Relaxed crystal structures

RbCl (Pm-3m), relaxed in r2SCAN+rVV10:
{"group": "Pm-3m", "cell": {"a": 3.887}, "sites": [["Rb", "1a", 0, 0, 0], ["Cl", "1b", 0.5, 0.5, 0.5]]}

Rb2MgCl4 (I4/mmm), relaxed in r2SCAN+rVV10:
{"group": "I4/mmm", "cell": {"a": 4.949, "c": 16.093}, "sites": [["Rb", "4e", 0, 0, 0.3569], ["Mg", "2a", 0, 0, 0], ["Cl", "4c", 0, 0.5, 0], ["Cl", "4e", 0, 0, 0.1559]]}

RbLiCl2 (P4/nmm), relaxed in r2SCAN+rVV10:
{"group": "P4/nmm", "origin": 2, "cell": {"a": 4.726, "c": 9.055}, "sites": [["Rb", "2c", 0.25, 0.25, 0.6973], ["Li", "2c", 0.25, 0.25, 0.0845], ["Cl", "2a", 0.75, 0.25, 0], ["Cl", "2c", 0.25, 0.25, 0.3401]]}

Rb2LiCl3 (P4/nmm), relaxed in r2SCAN+rVV10:
{"group": "P4/nmm", "origin": 2, "cell": {"a": 5.019, "c": 13.058}, "sites": [["Rb", "2c", 0.25, 0.25, 0.9812], ["Rb", "2c", 0.25, 0.25, 0.6421], ["Li", "2c", 0.25, 0.25, 0.2264], ["Cl", "4f", 0.75, 0.25, 0.1633], ["Cl", "2c", 0.25, 0.25, 0.3966]]}

RbTlCl2 (Fm-3m), relaxed in r2SCAN+rVV10:
{"group": "Fm-3m", "cell": {"a": 7.676}, "sites": [["Rb", "4a", 0, 0, 0], ["Tl", "4b", 0.5, 0.5, 0.5], ["Cl", "8c", 0.25, 0.25, 0.25]]}

Rb3TlCl4 (P4/mmm), relaxed in r2SCAN+rVV10:
{"group": "P4/mmm", "cell": {"a": 5.461, "c": 7.72}, "sites": [["Tl", "1a", 0, 0, 0], ["Rb", "1c", 0.5, 0.5, 0], ["Rb", "1b", 0, 0, 0.5], ["Rb", "1d", 0.5, 0.5, 0.5], ["Cl", "4i", 0, 0.5, 0.2485]]}

Rb3TlCl4 (R-3m), relaxed in r2SCAN+rVV10:
{"group": "R-3m", "cell": {"a": 5.464, "c": 26.755}, "sites": [["Tl", "3a", 0, 0, 0], ["Rb", "3b", 0, 0, 0.5], ["Rb", "6c", 0, 0, 0.2513], ["Cl", "6c", 0, 0, 0.1242], ["Cl", "6c", 0, 0, 0.3743]]}

Rb2TlCl3 (P-3m1), relaxed in r2SCAN+rVV10:
{"group": "P-3m1", "cell": {"a": 5.452, "c": 6.67}, "sites": [["Tl", "1a", 0, 0, 0], ["Rb", "2d", "1/3", "2/3", 0.3298], ["Cl", "1b", 0, 0, 0.5], ["Cl", "2d", "1/3", "2/3", 0.8357]]}

Rb2NaTlCl4 (R-3m), relaxed in r2SCAN+rVV10:
{"group": "R-3m", "cell": {"a": 5.387, "c": 25.795}, "sites": [["Tl", "3a", 0, 0, 0], ["Na", "3b", 0, 0, 0.5], ["Rb", "6c", 0, 0, 0.2506], ["Cl", "6c", 0, 0, 0.1271], ["Cl", "6c", 0, 0, 0.3797]]}

Rb2KTlCl4 (R-3m), relaxed in r2SCAN+rVV10:
{"group": "R-3m", "cell": {"a": 5.42, "c": 26.46}, "sites": [["Tl", "3a", 0, 0, 0], ["K", "3b", 0, 0, 0.5], ["Rb", "6c", 0, 0, 0.2508], ["Cl", "6c", 0, 0, 0.1257], ["Cl", "6c", 0, 0, 0.376]]}

RbTlCl2 (R-3m), relaxed in r2SCAN+rVV10:
{"group": "R-3m", "cell": {"a": 4.568, "c": 22.333}, "sites": [["Tl", "3a", 0, 0, 0], ["Rb", "3b", 0, 0, 0.5], ["Cl", "6c", 0, 0, 0.2514]]}

Rb3TlCl4 (R-3m), relaxed in r2SCAN+rVV10:
{"group": "R-3m", "cell": {"a": 4.602, "c": 44.926}, "sites": [["Tl", "3a", 0, 0, 0], ["Rb", "3b", 0, 0, 0.5], ["Rb", "6c", 0, 0, 0.2514], ["Cl", "6c", 0, 0, 0.1243], ["Cl", "6c", 0, 0, 0.3736]]}

Rb2KTlCl4 (R3m), relaxed in r2SCAN+rVV10:
{"group": "R3m", "cell": {"a": 5.415, "c": 26.532}, "sites": [["Tl", "3a", 0, 0, 0], ["K", "3a", 0, 0, 0.2535], ["Rb", "3a", 0, 0, 0.5023], ["Rb", "3a", 0, 0, 0.7505], ["Cl", "3a", 0, 0, 0.1291], ["Cl", "3a", 0, 0, 0.3743], ["Cl", "3a", 0, 0, 0.626], ["Cl", "3a", 0, 0, 0.8804]]}

Rb2CaCl4 (I4/mmm), relaxed in r2SCAN+rVV10:
{"group": "I4/mmm", "cell": {"a": 5.278, "c": 16.396}, "sites": [["Rb", "4e", 0, 0, 0.359], ["Ca", "2a", 0, 0, 0], ["Cl", "4c", 0, 0.5, 0], ["Cl", "4e", 0, 0, 0.1648]]}
